Relaxed structures from a DFT study of InMe3 adsorbed on fluorinated rutile TiO2(110), with 5.2 terminal F and 5.2 bridging F per nm²

They can include metastable forms and reference structures, such as a clean host or a free molecule. Learned potentials proposed many of the starting structures, and made any amorphous part.

A slab (C3F12H21InO72Ti36, net moment 2 μB), relaxed in r2SCAN+rVV10 with the first 54 atoms held:
145
Lattice="10.9719 0 0 3.3121 10.4601 0 0 0 32" pbc="T T F"
H 0.694 0.504 5
H 3.074 2.247 5
H 5.455 3.991 5
H 7.835 5.734 5
H 10.216 7.477 5
H 12.597 9.221 5
H 6.2 1.511 5.433
O 2.484 1.582 5.391
O 4.865 3.325 5.391
H 8.581 3.255 5.433
H 10.962 4.998 5.433
O 7.245 5.068 5.391
H 2.371 6.741 5.433
O 9.626 6.812 5.391
H 4.751 8.485 5.433
O 12.007 8.555 5.391
H 7.132 10.228 5.433
O 3.415 10.299 5.391
O 6.676 0.872 6.001
O 9.057 2.615 6.001
O 11.438 4.358 6.001
O 2.846 6.102 6.001
O 5.227 7.845 6.001
O 7.608 9.588 6.001
Ti 0 0 7.27
Ti 5.486 0 7.27
O 9.032 0.152 7.27
O 4.321 1.591 7.27
Ti 2.381 1.743 7.27
Ti 7.867 1.743 7.27
O 11.413 1.895 7.27
O 6.701 3.335 7.27
Ti 4.761 3.487 7.27
Ti 10.247 3.487 7.27
O 2.821 3.639 7.27
O 9.082 5.078 7.27
Ti 1.656 5.23 7.27
Ti 7.142 5.23 7.27
O 5.202 5.382 7.27
O 11.463 6.821 7.27
Ti 4.037 6.973 7.27
Ti 9.523 6.973 7.27
O 7.583 7.125 7.27
O 2.871 8.565 7.27
Ti 6.417 8.717 7.27
Ti 11.903 8.717 7.27
O 9.963 8.869 7.27
O 5.252 10.308 7.27
O 6.676 0.872 8.538
O 9.057 2.615 8.538
O 11.438 4.358 8.538
O 2.846 6.102 8.538
O 5.227 7.845 8.538
O 7.608 9.588 8.538
O 2.395 1.739 9.317
O 4.78 3.482 9.31
O 7.157 5.224 9.307
O 9.54 6.969 9.308
O 11.919 8.71 9.311
O 3.328 10.458 9.317
O 8.62 0.726 10.548
Ti 1.204 0.871 10.535
Ti 6.687 0.859 10.467
Ti 9.059 2.609 10.45
O 7.133 2.751 10.546
O 2.409 4.213 10.548
Ti 5.899 4.299 10.542
Ti 11.452 4.361 10.451
O 9.515 4.498 10.541
O 4.798 5.954 10.55
Ti 2.864 6.094 10.467
Ti 8.352 6.094 10.462
O 11.899 6.242 10.546
O 7.176 7.692 10.549
Ti 5.24 7.84 10.472
Ti 10.803 7.89 10.544
O 9.551 9.434 10.549
Ti 7.618 9.58 10.472
O 4.756 1.007 10.556
O 10.998 2.473 10.562
O 3.307 7.981 10.556
O 5.689 9.723 10.554
Ti 3.554 2.585 10.653
Ti 13.145 9.608 10.652
O 2.393 1.742 11.858
O 4.774 3.492 11.851
O 7.186 5.218 11.862
O 9.532 6.94 11.865
O 11.91 8.715 11.853
O 3.325 10.458 11.858
O 6.682 0.868 12.535
O 9.037 2.623 12.518
O 11.449 4.389 12.518
O 2.857 6.105 12.535
O 5.234 7.843 12.53
O 7.621 9.59 12.53
Ti 10.3 3.428 13.592
Ti 5.467 0.017 13.727
Ti 7.839 1.737 13.727
Ti 1.684 5.261 13.729
Ti 7.092 5.25 13.696
Ti 4.037 7.007 13.725
Ti 9.532 7.035 13.701
Ti 6.415 8.733 13.721
O 9.018 0.191 13.836
O 4.347 1.572 13.839
O 11.398 1.928 13.799
O 6.719 3.31 13.826
O 2.801 3.674 13.835
O 5.2 5.414 13.839
O 11.488 6.805 13.837
O 7.577 7.142 13.819
O 2.895 8.543 13.837
O 9.948 8.89 13.842
O 5.281 10.284 13.826
Ti 2.399 1.746 13.942
Ti 3.315 10.453 13.942
Ti 4.761 3.496 13.973
O 9.123 5.04 14.004
Ti 11.907 8.729 13.976
F 6.682 0.876 15.062
F 9.083 2.669 15.066
F 11.392 4.356 15.067
F 2.855 6.107 15.063
F 5.242 7.848 15.052
F 7.614 9.582 15.055
F 0.012 0.033 15.706
F 2.355 1.759 15.706
F 4.769 3.498 15.734
F 7.18 5.168 15.708
F 9.547 6.938 15.723
F 11.913 8.72 15.736
In 9.175 4.964 16.262
H 7.351 7.471 17.09
H 5.339 5.956 17.334
H 10.563 3.234 17.692
H 4.934 7.604 17.806
C 9.87 4.01 18.008
C 5.548 6.74 18.062
C 7.025 7.11 18.067
H 7.644 6.246 18.343
H 9.018 3.577 18.527
H 10.37 4.745 18.634
H 7.247 7.894 18.794
H 5.227 6.382 19.042

The free adsorbate (C3H9In), relaxed in r2SCAN+rVV10:
13
C3H9In
In 0.016 0.02 -0.013
C -0.26 2.154 -0.281
H -0.699 2.588 0.619
H -0.956 2.336 -1.102
H 0.677 2.666 -0.496
C 1.965 -0.911 -0.208
H 2.749 -0.182 -0.408
H 1.946 -1.638 -1.022
H 2.213 -1.452 0.706
C -1.692 -1.225 0.477
H -1.66 -1.483 1.538
H -2.635 -0.716 0.278
H -1.665 -2.158 -0.087
